Relaxed structures from a DFT study of these cases:
- a parallel bilayer of BN in Ab Bc stacking; at +4% biaxial strain, sites lettered from the bottom, anions in capitals
- a parallel bilayer of BN midway between Ab Bc and Ab Ca stacking; at +4% biaxial strain, sites lettered from the bottom, anions in capitals
- a parallel bilayer of BN in Ab Ab stacking; at +4% biaxial strain, sites lettered from the bottom, anions in capitals
- a parallel bilayer of BN sliding from Ab Bc to Ab Ca stacking; at +4% biaxial strain, sites lettered from the bottom, anions in capitals
- a parallel bilayer of BN with its upper layer shifted 1/6 of the cell's long diagonal from Ab Ab stacking; at +4% biaxial strain, sites lettered from the bottom, anions in capitals
- a parallel bilayer of BN with its upper layer shifted 5/12 of the cell's long diagonal from Ab Ab stacking; at +4% biaxial strain, sites lettered from the bottom, anions in capitals

They can include metastable forms, forms that only their symmetry keeps from distorting, and reference structures, such as a clean host or a free molecule. Many lattices were held, and may come from another functional.

A free-standing sheet (2 B and 2 N atoms), relaxed in r2SCAN+rVV10:
4
Lattice="2.2498 -1.2989 0 2.2498 1.2989 0 0 0 18" pbc="T T F"
N 0 0 7.188
B 1.5 0 7.189
N 0 0 10.812
B 1.5 0 10.811

A free-standing sheet (2 B and 2 N atoms), relaxed in r2SCAN+rVV10 with the layers' lateral shift held:
4
Lattice="2.2498 -1.2989 0 2.2498 1.2989 0 0 0 18" pbc="T T F"
N 0 0 7.268
B 1.5 0 7.269
N 0.75 0 10.732
B 2.249 0 10.731

A free-standing sheet (2 B and 2 N atoms), relaxed in r2SCAN+rVV10:
4
Lattice="2.2498 -1.2989 0 2.2498 1.2989 0 0 0 18" pbc="T T F"
N 0 0 7.352
B 1.5 0 7.354
N 1.5 0 10.648
B 3 0 10.646

A free-standing sheet (2 B and 2 N atoms), relaxed in r2SCAN+rVV10 with the layers' lateral shift held:
4
Lattice="2.2498 -1.2989 0 2.2498 1.2989 0 0 0 18" pbc="T T F"
N 0 0 7.339
B 1.5 0 7.341
N 1.875 0 10.66
B 3.375 0 10.659

A free-standing sheet (2 B and 2 N atoms), relaxed in r2SCAN+rVV10 with the layers' lateral shift held:
4
Lattice="2.2498 -1.2989 0 2.2498 1.2989 0 0 0 18" pbc="T T F"
N 0 0 7.329
B 1.5 0 7.331
N 2.25 0 10.671
B 3.75 0 10.669

A free-standing sheet (1 B and 1 N atoms), relaxed in r2SCAN+rVV10:
2
Lattice="2.2498 -1.2989 0 2.2498 1.2989 0 0 0 18" pbc="T T F"
N 0 0 9
B 1.5 0 9

A free-standing sheet (1 B and 1 N atoms), relaxed in r2SCAN+rVV10:
2
Lattice="2.234 -1.2989 0 2.234 1.2989 0 0 0 14" pbc="T T F"
B 1.49 0 7
N 4.468 0 7

A free-standing sheet (1 B and 1 N atoms), relaxed in r2SCAN+rVV10:
2
Lattice="2.2655 -1.2989 0 2.2655 1.2989 0 0 0 14" pbc="T T F"
N 0 0 7
B 1.51 0 7

A free-standing sheet (2 B and 2 N atoms), relaxed in rev-vdW-DF2:
4
Lattice="2.2595 -1.3045 0 2.2595 1.3045 0 0 0 18" pbc="T T F"
N 0 0 7.198
B 1.506 0 7.198
N 0 0 10.802
B 1.506 0 10.802

A free-standing sheet (2 B and 2 N atoms), relaxed in rev-vdW-DF2 with the layers' lateral shift held:
4
Lattice="2.2595 -1.3045 0 2.2595 1.3045 0 0 0 18" pbc="T T F"
N 0 0 7.274
B 1.507 0 7.275
N 0.754 0 10.726
B 2.259 0 10.725

A free-standing sheet (2 B and 2 N atoms), relaxed in rev-vdW-DF2:
4
Lattice="2.2595 -1.3045 0 2.2595 1.3045 0 0 0 18" pbc="T T F"
N 0 0 7.357
B 1.506 0 7.359
N 1.506 0 10.642
B 3.013 0 10.642

A free-standing sheet (2 B and 2 N atoms), relaxed in rev-vdW-DF2 with the layers' lateral shift held:
4
Lattice="2.2595 -1.3045 0 2.2595 1.3045 0 0 0 18" pbc="T T F"
N 0 0 7.345
B 1.506 0 7.347
N 1.883 0 10.655
B 3.39 0 10.654

A free-standing sheet (2 B and 2 N atoms), relaxed in rev-vdW-DF2 with the layers' lateral shift held:
4
Lattice="2.2595 -1.3045 0 2.2595 1.3045 0 0 0 18" pbc="T T F"
N 0 0 7.335
B 1.507 0 7.336
N 2.259 0 10.665
B 3.766 0 10.664

A free-standing sheet (1 B and 1 N atoms), relaxed in rev-vdW-DF2:
2
Lattice="2.2595 -1.3045 0 2.2595 1.3045 0 0 0 18" pbc="T T F"
N 0 0 9
B 1.506 0 9

A free-standing sheet (1 B and 1 N atoms), relaxed in rev-vdW-DF2:
2
Lattice="2.2437 -1.3045 0 2.2437 1.3045 0 0 0 14" pbc="T T F"
B 1.496 0 7
N 4.487 0 7

A free-standing sheet (1 B and 1 N atoms), relaxed in rev-vdW-DF2:
2
Lattice="2.2753 -1.3045 0 2.2753 1.3045 0 0 0 14" pbc="T T F"
N 0 0 7
B 1.517 0 7

A free-standing sheet (2 B and 2 N atoms), relaxed in optB86b-vdW:
4
Lattice="2.2608 -1.3053 0 2.2608 1.3053 0 0 0 18" pbc="T T F"
N 0 0 7.207
B 1.507 0 7.207
N 0 0 10.793
B 1.507 0 10.793

A free-standing sheet (2 B and 2 N atoms), relaxed in optB86b-vdW with the layers' lateral shift held:
4
Lattice="2.2608 -1.3053 0 2.2608 1.3053 0 0 0 18" pbc="T T F"
N 0 0 7.284
B 1.508 0 7.285
N 0.754 0 10.716
B 2.26 0 10.715

A free-standing sheet (2 B and 2 N atoms), relaxed in optB86b-vdW:
4
Lattice="2.2608 -1.3053 0 2.2608 1.3053 0 0 0 18" pbc="T T F"
N 0 0 7.367
B 1.507 0 7.368
N 1.507 0 10.633
B 3.014 0 10.632

A free-standing sheet (2 B and 2 N atoms), relaxed in optB86b-vdW with the layers' lateral shift held:
4
Lattice="2.2608 -1.3053 0 2.2608 1.3053 0 0 0 18" pbc="T T F"
N 0 0 7.355
B 1.507 0 7.356
N 1.884 0 10.645
B 3.392 0 10.644

A free-standing sheet (2 B and 2 N atoms), relaxed in optB86b-vdW with the layers' lateral shift held:
4
Lattice="2.2608 -1.3053 0 2.2608 1.3053 0 0 0 18" pbc="T T F"
N 0 0 7.345
B 1.507 0 7.346
N 2.261 0 10.655
B 3.768 0 10.654

A free-standing sheet (1 B and 1 N atoms), relaxed in optB86b-vdW:
2
Lattice="2.2608 -1.3053 0 2.2608 1.3053 0 0 0 18" pbc="T T F"
N 0 0 9
B 1.507 0 9

A free-standing sheet (1 B and 1 N atoms), relaxed in optB86b-vdW:
2
Lattice="2.245 -1.3053 0 2.245 1.3053 0 0 0 14" pbc="T T F"
B 1.497 0 7
N 4.49 0 7

A free-standing sheet (1 B and 1 N atoms), relaxed in optB86b-vdW:
2
Lattice="2.2767 -1.3053 0 2.2767 1.3053 0 0 0 14" pbc="T T F"
N 0 0 7
B 1.517 0 7

A free-standing sheet (2 B and 2 N atoms), relaxed in LDA:
4
Lattice="2.2422 -1.2945 0 2.2422 1.2945 0 0 0 18" pbc="T T F"
N 0 0 7.189
B 1.495 0 7.19
N 0 0 10.811
B 1.495 0 10.81

A free-standing sheet (2 B and 2 N atoms), relaxed in LDA with the layers' lateral shift held:
4
Lattice="2.2422 -1.2945 0 2.2422 1.2945 0 0 0 18" pbc="T T F"
N 0 0 7.288
B 1.495 0 7.29
N 0.748 0 10.711
B 2.242 0 10.71

A free-standing sheet (2 B and 2 N atoms), relaxed in LDA:
4
Lattice="2.2422 -1.2945 0 2.2422 1.2945 0 0 0 18" pbc="T T F"
N 0 0 7.393
B 1.495 0 7.396
N 1.495 0 10.606
B 2.99 0 10.605

A free-standing sheet (2 B and 2 N atoms), relaxed in LDA with the layers' lateral shift held:
4
Lattice="2.2422 -1.2945 0 2.2422 1.2945 0 0 0 18" pbc="T T F"
N 0 0 7.378
B 1.495 0 7.381
N 1.868 0 10.621
B 3.364 0 10.62

A free-standing sheet (2 B and 2 N atoms), relaxed in LDA with the layers' lateral shift held:
4
Lattice="2.2422 -1.2945 0 2.2422 1.2945 0 0 0 18" pbc="T T F"
N 0 0 7.365
B 1.495 0 7.367
N 2.242 0 10.635
B 3.737 0 10.633

A free-standing sheet (1 B and 1 N atoms), relaxed in LDA:
2
Lattice="2.2422 -1.2945 0 2.2422 1.2945 0 0 0 18" pbc="T T F"
N 0 0 9
B 1.495 0 9

A free-standing sheet (1 B and 1 N atoms), relaxed in LDA:
2
Lattice="2.2265 -1.2945 0 2.2265 1.2945 0 0 0 14" pbc="T T F"
B 1.485 0 7
N 4.452 0 7

A free-standing sheet (1 B and 1 N atoms), relaxed in LDA:
2
Lattice="2.2579 -1.2945 0 2.2579 1.2945 0 0 0 14" pbc="T T F"
N 0 0 7
B 1.505 0 7

A free-standing sheet (2 B and 2 N atoms), relaxed in r2SCAN+rVV10 with the layers' lateral shift held:
4
Lattice="2.2498 -1.2989 0 2.2498 1.2989 0 0 0 18" pbc="T T F"
N 2.25 -1.298 7.306
B 1.5 0 7.308
N 2.25 0.324 10.694
B 3.75 0.325 10.692
